Relaxed structures from a DFT study of the ligand transfer F* + AlCl(CH3)2 → Cl* + AlF(CH3)2, which hands Cl to a top Ca atom (originally bonded to 7 F) on CaF2(111)

They can include metastable forms and reference structures, such as a clean host or a free molecule. Learned potentials proposed many of the starting structures, and made any amorphous part.

A slab (AlC2Ca36ClF72H6), relaxed in r2SCAN+rVV10 with the first 24 atoms held:
118
Lattice="13.2681 0 0 6.634 11.4905 0 0 0 25" pbc="T T F"
F -0.001 0 6.001
F 6.634 0 6
F 3.317 1.915 6
F 9.951 1.915 6.002
F 6.633 3.83 6.001
F 13.267 3.83 6.002
F 3.317 5.744 6
F 9.951 5.745 6
F 6.634 7.66 6.001
F 13.268 7.66 6.001
F 9.951 9.575 6.001
F 16.585 9.576 6.002
Ca 2.211 -0.001 6.802
Ca 8.845 0 6.802
Ca 5.528 1.914 6.802
Ca 12.162 1.915 6.802
Ca 2.211 3.83 6.802
Ca 8.845 3.83 6.802
Ca 5.528 5.745 6.802
Ca 12.162 5.745 6.802
Ca 8.845 7.66 6.802
Ca 15.479 7.66 6.802
Ca 5.528 9.575 6.802
Ca 12.162 9.575 6.802
F 11.05 -0.001 7.59
F 1.108 1.909 7.598
F 7.737 1.915 7.587
F 4.426 3.835 7.59
F 11.057 3.828 7.587
F 7.741 5.746 7.587
F 14.376 5.743 7.587
F 4.423 7.662 7.587
F 11.058 7.657 7.592
F 7.745 9.581 7.604
F 14.371 9.574 7.587
F 11.049 11.489 7.604
F 5.519 1.907 9.133
F 12.167 1.91 9.132
F 2.213 3.823 9.132
F 8.843 3.829 9.128
F 12.168 5.735 9.131
F 5.539 5.761 9.135
F 8.846 7.666 9.135
F 15.481 7.661 9.128
F 5.539 9.578 9.133
F 12.156 9.578 9.135
F 15.46 11.489 9.135
F 2.211 0.001 9.16
Ca 1.109 1.909 9.938
Ca 7.729 1.914 9.917
Ca 4.428 3.839 9.911
Ca 11.056 3.824 9.914
Ca 7.745 5.749 9.917
Ca 14.379 5.742 9.914
Ca 4.428 7.669 9.917
Ca 11.059 7.655 9.922
Ca 14.367 9.572 9.917
Ca 17.68 11.489 9.911
Ca 7.754 9.585 9.955
Ca 11.04 11.483 9.955
F 3.329 1.935 10.73
F 9.946 1.912 10.694
F 6.63 3.826 10.693
F 13.277 3.814 10.715
F 3.321 5.748 10.694
F 9.953 5.741 10.697
F 6.654 7.691 10.735
F 13.27 7.655 10.697
F 9.964 9.553 10.744
F 16.59 9.577 10.693
F 13.23 11.488 10.734
F 19.878 11.488 10.73
F 11.017 0.004 12.247
F 7.742 1.917 12.236
F 11.051 3.821 12.232
F 4.438 3.866 12.248
F 7.733 5.723 12.225
F 14.383 5.745 12.232
F 17.688 7.659 12.236
F 14.396 9.57 12.225
F 1.127 1.877 12.289
F 11.079 7.621 12.257
F 7.788 9.657 12.341
F 10.961 11.489 12.342
Ca 9.923 1.919 13.035
Ca 6.651 3.846 13.034
Ca 13.267 3.832 13.034
Ca 9.957 5.715 13.033
Ca 16.595 5.771 13.035
Ca 13.291 7.639 13.033
Ca 6.641 7.659 13.048
Ca 16.562 9.568 13.033
Ca 13.264 11.483 13.049
Ca 13.159 0.007 13.052
Ca 3.364 2.013 13.053
Ca 10.013 9.469 13.125
F 8.827 -0.001 13.833
F 5.562 1.937 13.797
F 12.13 1.937 13.809
F 8.845 3.824 13.835
F 15.475 3.869 13.81
F 12.177 5.72 13.826
F 5.537 5.76 13.833
F 8.831 7.581 13.763
F 15.485 7.657 13.835
F 12.237 9.548 13.763
F 18.76 9.557 13.796
F 2.138 0.124 14.016
Al 2.135 0.133 15.819
H 4.217 1.697 15.846
H 6.372 10.608 15.847
H 12.927 0.882 15.987
H 2.729 2.65 15.977
Cl 9.856 9.738 16.053
C 3.206 1.708 16.269
C 6.87 11.486 16.273
H 3.346 1.768 17.353
H 6.751 11.389 17.357

A slab (AlC2Ca36ClF72H6), relaxed in r2SCAN+rVV10 with the first 24 atoms held:
118
Lattice="13.2681 0 0 6.634 11.4905 0 0 0 25" pbc="T T F"
F -0.001 0 6.001
F 6.634 0 6
F 3.317 1.915 6
F 9.951 1.915 6.002
F 6.633 3.83 6.001
F 13.267 3.83 6.002
F 3.317 5.744 6
F 9.951 5.745 6
F 6.634 7.66 6.001
F 13.268 7.66 6.001
F 9.951 9.575 6.001
F 16.585 9.576 6.002
Ca 2.211 -0.001 6.802
Ca 8.845 0 6.802
Ca 5.528 1.914 6.802
Ca 12.162 1.915 6.802
Ca 2.211 3.83 6.802
Ca 8.845 3.83 6.802
Ca 5.528 5.745 6.802
Ca 12.162 5.745 6.802
Ca 8.845 7.66 6.802
Ca 15.479 7.66 6.802
Ca 5.528 9.575 6.802
Ca 12.162 9.575 6.802
F 11.05 -0.001 7.591
F 1.109 1.91 7.598
F 7.737 1.915 7.588
F 4.426 3.835 7.59
F 11.056 3.827 7.587
F 7.741 5.746 7.587
F 14.376 5.743 7.587
F 4.423 7.662 7.587
F 11.058 7.657 7.592
F 7.745 9.581 7.604
F 14.371 9.574 7.587
F 11.049 11.489 7.604
F 5.519 1.907 9.134
F 12.168 1.91 9.133
F 2.212 3.822 9.132
F 8.843 3.829 9.128
F 12.168 5.735 9.132
F 5.538 5.76 9.134
F 8.846 7.666 9.136
F 15.481 7.661 9.128
F 5.54 9.579 9.134
F 12.156 9.578 9.136
F 15.46 11.489 9.135
F 2.21 0.001 9.16
Ca 1.109 1.908 9.939
Ca 7.729 1.914 9.917
Ca 4.428 3.838 9.911
Ca 11.056 3.824 9.915
Ca 7.745 5.749 9.916
Ca 14.378 5.742 9.914
Ca 4.428 7.669 9.915
Ca 11.059 7.656 9.924
Ca 14.367 9.573 9.917
Ca 17.681 11.489 9.912
Ca 7.755 9.585 9.955
Ca 11.04 11.482 9.955
F 3.329 1.934 10.73
F 9.946 1.912 10.695
F 6.63 3.827 10.693
F 13.277 3.813 10.716
F 3.321 5.748 10.693
F 9.953 5.741 10.698
F 6.653 7.69 10.731
F 13.27 7.656 10.697
F 9.963 9.553 10.746
F 16.59 9.577 10.692
F 13.231 11.488 10.734
F 19.88 11.488 10.731
F 11.019 0.004 12.248
F 7.743 1.917 12.235
F 11.051 3.822 12.233
F 4.439 3.865 12.246
F 7.734 5.724 12.225
F 14.383 5.745 12.232
F 17.686 7.659 12.233
F 14.398 9.569 12.224
F 4.33 0 12.34
F 1.128 1.874 12.292
F 11.077 7.621 12.258
F 7.787 9.654 12.34
Ca 9.924 1.92 13.035
Ca 6.651 3.846 13.033
Ca 13.266 3.831 13.034
Ca 9.956 5.717 13.036
Ca 16.594 5.771 13.033
Ca 13.291 7.639 13.032
Ca 6.638 7.657 13.043
Ca 16.563 9.568 13.033
Ca 13.266 11.484 13.049
Ca 13.161 0.004 13.055
Ca 3.366 2.012 13.052
Ca 10.014 9.471 13.128
F 8.829 0 13.833
F 5.563 1.938 13.796
F 12.13 1.937 13.812
F 8.844 3.824 13.835
F 15.475 3.87 13.806
F 12.176 5.72 13.827
F 5.536 5.759 13.831
F 8.829 7.586 13.771
F 15.485 7.657 13.834
F 12.241 9.546 13.758
F 18.761 9.555 13.797
F 2.149 0.114 14.015
Al 2.155 0.135 15.819
H 4.206 1.737 15.846
H 12.924 0.812 15.948
H 6.428 10.537 15.875
H 2.702 2.668 15.957
Cl 9.929 9.775 16.066
C 3.191 1.735 16.259
C 6.894 11.446 16.271
H 3.32 1.804 17.344
H 6.77 11.391 17.357

A slab (AlC2Ca36ClF72H6), relaxed in r2SCAN+rVV10 with the first 24 atoms held:
118
Lattice="13.2681 0 0 6.634 11.4905 0 0 0 25" pbc="T T F"
F -0.001 0 6.001
F 6.634 0 6
F 3.317 1.915 6
F 9.951 1.915 6.002
F 6.633 3.83 6.001
F 13.267 3.83 6.002
F 3.317 5.744 6
F 9.951 5.745 6
F 6.634 7.66 6.001
F 13.268 7.66 6.001
F 9.951 9.575 6.001
F 16.585 9.576 6.002
Ca 2.211 -0.001 6.802
Ca 8.845 0 6.802
Ca 5.528 1.914 6.802
Ca 12.162 1.915 6.802
Ca 2.211 3.83 6.802
Ca 8.845 3.83 6.802
Ca 5.528 5.745 6.802
Ca 12.162 5.745 6.802
Ca 8.845 7.66 6.802
Ca 15.479 7.66 6.802
Ca 5.528 9.575 6.802
Ca 12.162 9.575 6.802
F 4.426 0.004 7.59
F 1.108 1.913 7.587
F 7.741 1.916 7.587
F 4.424 3.832 7.588
F 11.058 3.827 7.592
F 14.372 5.744 7.587
F 7.745 5.751 7.604
F 11.049 7.658 7.604
F 17.684 7.659 7.589
F 7.742 9.57 7.598
F 14.37 9.575 7.588
F 17.691 11.487 7.587
F 5.538 1.93 9.135
F 12.168 1.905 9.132
F 2.213 3.831 9.128
F 8.846 3.837 9.135
F 5.54 5.749 9.133
F 12.156 5.748 9.136
F 15.46 7.659 9.134
F 5.534 9.57 9.133
F 12.152 9.568 9.134
F 8.847 11.483 9.132
F 15.477 11.489 9.128
F 8.845 7.661 9.16
Ca 4.428 0.008 9.912
Ca 1.111 1.912 9.914
Ca 7.745 1.919 9.917
Ca 4.429 3.838 9.918
Ca 11.059 3.825 9.922
Ca 14.367 5.742 9.916
Ca 17.68 7.659 9.911
Ca 7.743 9.569 9.938
Ca 14.363 9.575 9.917
Ca 17.69 11.484 9.914
Ca 7.754 5.755 9.955
Ca 11.04 7.652 9.955
F 3.321 1.917 10.695
F 9.954 1.91 10.696
F 13.27 3.826 10.698
F 6.655 3.861 10.736
F 3.322 5.747 10.692
F 9.964 5.723 10.745
F 6.611 7.659 10.729
F 13.231 7.659 10.732
F 9.963 9.594 10.732
F 16.58 9.572 10.694
F 6.643 11.474 10.715
F 13.264 11.487 10.693
F 4.438 0.034 12.248
F 1.115 1.916 12.232
F 7.734 1.893 12.226
F 4.42 3.828 12.236
F 14.396 5.739 12.224
F 17.65 7.664 12.246
F 14.375 9.579 12.234
F 17.686 11.48 12.232
F 11.079 3.791 12.257
F 7.786 5.825 12.34
F 10.963 7.659 12.341
F 7.761 9.536 12.291
Ca 6.651 0.016 13.033
Ca 13.267 0.002 13.033
Ca 3.327 1.941 13.035
Ca 9.958 1.883 13.033
Ca 13.291 3.81 13.034
Ca 16.562 5.738 13.033
Ca 13.265 7.654 13.046
Ca 16.557 9.579 13.033
Ca 6.642 3.83 13.051
Ca 10.012 5.639 13.124
Ca 6.524 7.666 13.051
Ca 9.998 9.672 13.055
F 2.207 0.041 13.809
F 5.537 1.929 13.833
F 12.177 1.89 13.827
F 2.216 3.827 13.835
F 8.833 3.75 13.762
F 5.491 5.727 13.796
F 12.236 5.72 13.766
F 15.462 7.66 13.832
F 12.196 9.597 13.799
F 18.763 9.598 13.809
F 15.479 11.483 13.836
F 8.775 7.774 14.016
Al 8.763 7.778 15.82
H 6.371 6.759 15.861
H 10.859 9.325 15.865
H 6.282 8.527 15.955
H 9.376 10.291 15.967
Cl 9.828 5.88 16.055
C 6.862 7.651 16.267
C 9.842 9.347 16.274
H 6.739 7.583 17.352
H 9.966 9.416 17.359

A slab (Ca36ClF71), relaxed in r2SCAN+rVV10 with the first 24 atoms held:
108
Lattice="13.2681 0 0 6.634 11.4905 0 0 0 25" pbc="T T F"
F -0.001 0 6.001
F 6.634 0 6
F 3.317 1.915 6
F 9.951 1.915 6.002
F 6.633 3.83 6.001
F 13.267 3.83 6.002
F 3.317 5.744 6
F 9.951 5.745 6
F 6.634 7.66 6.001
F 13.268 7.66 6.001
F 9.951 9.575 6.001
F 16.585 9.576 6.002
Ca 2.211 -0.001 6.802
Ca 8.845 0 6.802
Ca 5.528 1.914 6.802
Ca 12.162 1.915 6.802
Ca 2.211 3.83 6.802
Ca 8.845 3.83 6.802
Ca 5.528 5.745 6.802
Ca 12.162 5.745 6.802
Ca 8.845 7.66 6.802
Ca 15.479 7.66 6.802
Ca 5.528 9.575 6.802
Ca 12.162 9.575 6.802
F 4.425 0.002 7.591
F 11.057 0 7.59
F 1.105 1.912 7.588
F 7.741 1.916 7.59
F 4.424 3.833 7.589
F 11.057 3.826 7.591
F 7.742 5.749 7.597
F 14.374 5.745 7.589
F 11.051 7.66 7.599
F 17.686 7.658 7.59
F 7.743 9.572 7.599
F 14.37 9.576 7.588
F 5.535 1.928 9.134
F 12.171 1.902 9.138
F 2.21 3.828 9.129
F 8.844 3.835 9.134
F 5.534 5.747 9.135
F 12.16 5.747 9.131
F 15.464 7.661 9.135
F 5.531 9.572 9.131
F 12.16 9.573 9.135
F 8.846 11.488 9.134
F 15.48 11.489 9.131
F 8.843 7.658 9.152
Ca 4.428 0.01 9.915
Ca 1.11 1.91 9.92
Ca 7.744 1.922 9.921
Ca 4.425 3.838 9.921
Ca 11.061 3.821 9.915
Ca 14.367 5.743 9.92
Ca 7.744 5.754 9.941
Ca 11.046 7.66 9.94
Ca 17.68 7.66 9.915
Ca 7.745 9.566 9.94
Ca 14.366 9.576 9.92
Ca 17.693 11.482 9.92
F 6.637 0.006 10.701
F 3.32 1.921 10.703
F 9.953 1.91 10.7
F 13.271 3.825 10.701
F 6.646 3.853 10.733
F 9.967 5.723 10.72
F 16.58 5.744 10.7
F 6.606 7.662 10.722
F 13.24 7.66 10.729
F 9.963 9.597 10.719
F 16.581 9.575 10.704
F 6.646 11.465 10.73
F 4.444 0.038 12.248
F 1.109 1.912 12.243
F 7.745 1.918 12.244
F 4.418 3.833 12.245
F 11.077 3.791 12.248
F 14.371 5.741 12.243
F 17.645 7.66 12.249
F 14.368 9.579 12.243
F 17.689 11.485 12.244
F 7.782 5.81 12.29
F 10.982 7.66 12.294
F 7.778 9.512 12.294
Ca 6.649 0.021 13.038
Ca 3.326 1.937 13.038
Ca 9.96 1.89 13.038
Ca 13.281 3.809 13.039
Ca 16.557 5.741 13.038
Ca 16.558 9.578 13.038
Ca 6.642 3.847 13.057
Ca 9.998 5.66 13.059
Ca 6.536 7.658 13.061
Ca 13.247 7.661 13.054
Ca 9.998 9.661 13.06
Ca 6.641 11.475 13.053
F 2.223 0.036 13.818
F 8.845 0.001 13.839
F 5.54 1.937 13.841
F 12.174 1.893 13.838
F 8.854 3.794 13.82
F 15.477 3.83 13.84
F 5.496 5.736 13.817
F 12.188 5.717 13.817
F 15.453 7.66 13.84
F 12.188 9.604 13.819
F 18.758 9.583 13.817
Cl 8.845 7.66 14.67
